Relaxed structures from a DFT study of one Pb atom on free-standing graphene with a trivacancy

They can include metastable forms and reference structures, such as a clean host or a free molecule. Learned potentials proposed many of the starting structures, and made any amorphous part.

A slab (C69Pb), relaxed in r2SCAN+rVV10:
70
Lattice="14.7285 0 0 -7.3642 12.7552 0 0 0 14" pbc="T T F"
C 6.139 6.532 6.031
C 3.658 7.937 6.048
C 6.114 7.958 6.017
C 4.883 8.649 6.029
C 6.166 3.695 6.142
C 8.622 3.67 6.14
C 4.934 4.411 6.129
C 7.391 4.396 6.102
C 2.454 5.817 6.138
C 4.917 5.825 6.06
C 7.371 5.822 6.063
C 3.678 6.524 6.067
C 8.588 6.541 6.101
C 1.193 7.924 6.149
C 8.554 7.983 6.125
C 2.416 8.623 6.094
C 7.306 8.708 6.065
C 2.398 10.039 6.113
C 4.853 10.075 6.072
C 3.599 10.727 6.102
C 5.973 10.88 6.142
C 7.371 0.14 6.241
C 9.83 0.109 6.186
C 9.864 1.518 6.191
C 7.396 1.558 6.209
C 11.123 2.165 6.229
C 6.173 2.277 6.228
C 8.629 2.252 6.171
C 11.09 3.616 6.212
C 3.715 3.714 6.233
C -2.429 4.349 6.23
C 2.477 4.41 6.235
C 9.855 4.36 6.161
C -2.459 5.784 6.222
C -0.014 5.798 6.219
C 9.822 5.802 6.153
C -3.691 6.515 6.205
C -1.244 6.509 6.225
C 1.209 6.508 6.164
C -1.264 7.938 6.247
C -0.038 8.641 6.216
C -4.95 8.683 6.249
C -0.045 10.062 6.243
C 7.263 10.17 6.175
C 1.181 10.76 6.182
C 3.683 12.129 6.17
C 1.223 12.172 6.197
C 4.964 12.689 6.227
C 12.385 1.38 6.306
C -1.197 3.628 6.301
C 0.009 4.375 6.29
C -3.72 7.949 6.256
C -2.497 8.66 6.306
C -1.262 10.781 6.346
C -1.227 12.197 6.338
C 4.952 1.582 6.367
C -1.137 2.186 6.439
C 3.736 2.308 6.391
C 1.255 3.702 6.355
C -4.998 10.113 6.443
C -2.509 10.089 6.41
C 4.928 0.166 6.462
C 8.489 10.8 6.452
C 1.278 2.312 6.597
C -3.728 10.814 6.58
C 0.09 1.571 6.707
C 2.542 1.627 6.671
C -3.666 12.247 6.721
C 2.571 0.277 7.031
Pb -6.765 12.455 7.983

A slab (C69Pb), relaxed in r2SCAN+rVV10:
70
Lattice="14.7285 0 0 -7.3642 12.7552 0 0 0 14" pbc="T T F"
C 7.371 4.417 6.147
C 4.927 5.832 6.147
C 9.815 5.832 6.148
C 7.371 5.86 6.134
C 6.157 6.59 6.134
C 8.586 6.59 6.135
C 6.168 8.055 6.131
C 8.574 8.055 6.131
C 7.371 8.86 6.112
C 7.371 10.455 6.076
C 4.916 0.122 6.204
C 7.371 0.131 6.197
C 9.827 0.121 6.206
C 2.403 1.408 6.227
C 12.341 1.406 6.226
C 4.909 1.532 6.182
C 9.835 1.532 6.182
C 7.371 1.554 6.178
C 3.651 2.183 6.187
C 11.092 2.182 6.186
C 6.141 2.264 6.17
C 8.603 2.263 6.17
C -1.223 3.634 6.206
C 1.237 3.634 6.207
C 3.677 3.636 6.173
C 11.067 3.636 6.173
C 6.145 3.689 6.156
C 8.598 3.689 6.156
C 0.007 4.342 6.205
C -2.447 4.36 6.166
C 2.462 4.36 6.168
C 4.909 4.386 6.158
C 9.834 4.386 6.158
C -2.457 5.789 6.16
C 0.007 5.769 6.182
C 2.471 5.789 6.161
C -3.683 6.527 6.155
C -1.219 6.484 6.173
C 1.233 6.484 6.173
C 3.697 6.527 6.155
C -1.217 7.903 6.18
C 1.231 7.903 6.18
C -3.686 7.957 6.165
C 3.7 7.957 6.165
C -2.439 8.622 6.18
C 0.007 8.613 6.189
C 2.453 8.622 6.182
C -4.908 8.717 6.161
C 4.922 8.717 6.161
C -2.42 10.033 6.193
C 0.007 10.037 6.201
C 2.433 10.033 6.196
C -4.884 10.143 6.186
C 4.897 10.144 6.187
C -3.619 10.743 6.192
C 3.633 10.743 6.195
C -1.205 10.752 6.204
C 1.219 10.751 6.206
C -5.982 11.077 6.156
C 5.994 11.079 6.156
C -3.667 12.143 6.201
C 3.681 12.143 6.203
C -1.216 12.17 6.205
C 1.23 12.17 6.206
C -4.957 12.693 6.178
C 4.973 12.69 6.179
C -1.197 2.201 6.317
C 1.212 2.202 6.318
C 0.008 1.53 6.512
Pb 7.37 12.47 7.924
